Relaxed structures: Fm-3m Pt(111) on Fm-3m RbCl(100)

10 cells of Pt(111) on 3 of RbCl(100), with [1-21] along [011]; the film is strained by −0.1% and −3.9% in the plane and +2.8% along its normal. The learned potential PET-MAD placed the film on the substrate, for up to three pairs of terminations. DFT then relaxed up to 6 Å on each side of the interface, with the rest of the substrate held and the rest of the film rigid, and the same atoms of each slab alone.

The interface (Cl18Pt60Rb18), relaxed in r2SCAN+rVV10:
96
Lattice="4.634 0 0 0 13.902 0 0 0 44.8" pbc="T T F"
Cl 4.629 0.005 6.807
Rb 2.314 2.321 6.81
Cl 4.629 4.639 6.807
Rb 2.314 6.955 6.81
Cl 4.629 9.273 6.807
Rb 2.314 11.589 6.81
Rb 0.008 0.008 10.067
Cl 2.32 2.325 10.057
Rb 0.008 4.642 10.067
Cl 2.32 6.958 10.057
Rb 0.008 9.276 10.067
Cl 2.32 11.592 10.057
Cl 0 0 13.352
Rb 2.317 2.317 13.352
Cl 0 4.634 13.352
Rb 2.317 6.951 13.352
Cl 0 9.268 13.352
Rb 2.317 11.585 13.352
Rb 0 0 16.629
Cl 2.317 2.317 16.629
Rb 0 4.634 16.629
Cl 2.317 6.951 16.629
Rb 0 9.268 16.629
Cl 2.317 11.585 16.629
Cl 4.626 0.032 19.849
Rb 2.308 2.318 19.94
Cl 4.626 4.67 19.935
Cl 4.626 9.247 19.88
Rb 2.309 11.605 19.855
Rb 2.309 6.975 19.964
Cl 2.301 11.629 23.019
Rb 4.621 9.417 23.129
Rb 4.614 13.866 23.106
Rb 4.611 4.611 23.193
Cl 2.293 2.272 23.257
Cl 2.297 7.06 23.511
Pt 2.274 7.335 26.127
Pt 2.285 1.783 26.182
Pt 2.281 10.137 26.242
Pt 2.275 12.891 26.238
Pt 4.598 0.375 26.298
Pt 4.589 3.144 26.282
Pt 2.277 4.538 26.269
Pt 4.602 5.931 26.29
Pt 4.584 8.731 26.292
Pt 4.596 11.511 26.26
Pt 3.542 1.267 28.614
Pt 1.243 2.635 28.616
Pt 3.556 4.046 28.641
Pt 1.238 5.418 28.637
Pt 3.548 6.83 28.593
Pt 1.258 8.188 28.575
Pt 3.554 9.605 28.631
Pt 1.238 10.98 28.63
Pt 3.554 12.384 28.63
Pt 1.242 13.76 28.633
Pt 2.472 7.629 30.945
Pt 0.165 9.011 30.946
Pt 0.15 0.682 30.953
Pt 2.472 2.072 30.961
Pt 0.159 3.46 30.964
Pt 2.472 4.856 30.968
Pt 0.148 6.247 30.957
Pt 2.477 10.406 30.964
Pt 0.156 11.796 30.966
Pt 2.471 13.19 30.968
Pt 1.499 0.317 33.301
Pt 3.816 1.707 33.301
Pt 1.499 3.097 33.301
Pt 3.816 4.487 33.301
Pt 1.499 5.877 33.301
Pt 3.816 7.267 33.301
Pt 1.499 8.658 33.301
Pt 3.816 10.048 33.301
Pt 1.499 11.438 33.301
Pt 3.816 12.828 33.301
Pt 3.043 0.314 35.617
Pt 0.726 1.704 35.617
Pt 3.043 3.095 35.617
Pt 0.726 4.485 35.617
Pt 3.043 5.875 35.617
Pt 0.726 7.265 35.617
Pt 3.043 8.655 35.617
Pt 0.726 10.046 35.617
Pt 3.043 11.436 35.617
Pt 0.726 12.826 35.617
Pt 4.583 0.316 37.975
Pt 2.266 1.707 37.975
Pt 4.583 3.097 37.975
Pt 2.266 4.487 37.975
Pt 4.583 5.877 37.975
Pt 2.266 7.267 37.975
Pt 4.583 8.658 37.975
Pt 2.266 10.048 37.975
Pt 4.583 11.438 37.975
Pt 2.266 12.828 37.975

The strained slab of Fm-3m Pt(111) alone (Pt60), relaxed in r2SCAN+rVV10:
60
Lattice="4.634 0 0 0 13.902 0 0 0 25.6" pbc="T T F"
Pt 4.505 0.228 6.966
Pt 2.188 1.618 6.966
Pt 4.505 3.008 6.966
Pt 2.188 4.398 6.966
Pt 4.505 5.789 6.966
Pt 2.188 7.179 6.966
Pt 4.505 8.569 6.966
Pt 2.188 9.959 6.966
Pt 4.505 11.349 6.966
Pt 2.188 12.74 6.966
Pt 3.54 1.226 9.327
Pt 1.223 2.616 9.327
Pt 3.54 4.006 9.327
Pt 1.223 5.396 9.327
Pt 3.54 6.786 9.327
Pt 1.223 8.177 9.327
Pt 3.54 9.567 9.327
Pt 1.223 10.957 9.327
Pt 3.54 12.347 9.327
Pt 1.223 13.737 9.327
Pt 0.154 0.67 11.666
Pt 2.471 2.06 11.666
Pt 0.154 3.45 11.666
Pt 2.471 4.84 11.666
Pt 0.154 6.231 11.666
Pt 2.471 7.621 11.666
Pt 0.154 9.011 11.666
Pt 2.471 10.401 11.666
Pt 0.154 11.792 11.666
Pt 2.471 13.182 11.666
Pt 1.463 0.254 14.012
Pt 3.78 1.644 14.012
Pt 1.463 3.034 14.012
Pt 3.78 4.425 14.012
Pt 1.463 5.815 14.012
Pt 3.78 7.205 14.012
Pt 1.463 8.595 14.012
Pt 3.78 9.985 14.012
Pt 1.463 11.376 14.012
Pt 3.78 12.766 14.012
Pt 3.007 0.252 16.328
Pt 0.69 1.642 16.328
Pt 3.007 3.032 16.328
Pt 0.69 4.422 16.328
Pt 3.007 5.812 16.328
Pt 0.69 7.203 16.328
Pt 3.007 8.593 16.328
Pt 0.69 9.983 16.328
Pt 3.007 11.373 16.328
Pt 0.69 12.763 16.328
Pt 4.547 0.254 18.685
Pt 2.23 1.644 18.685
Pt 4.547 3.034 18.685
Pt 2.23 4.425 18.685
Pt 4.547 5.815 18.685
Pt 2.23 7.205 18.685
Pt 4.547 8.595 18.685
Pt 2.23 9.985 18.685
Pt 4.547 11.376 18.685
Pt 2.23 12.766 18.685
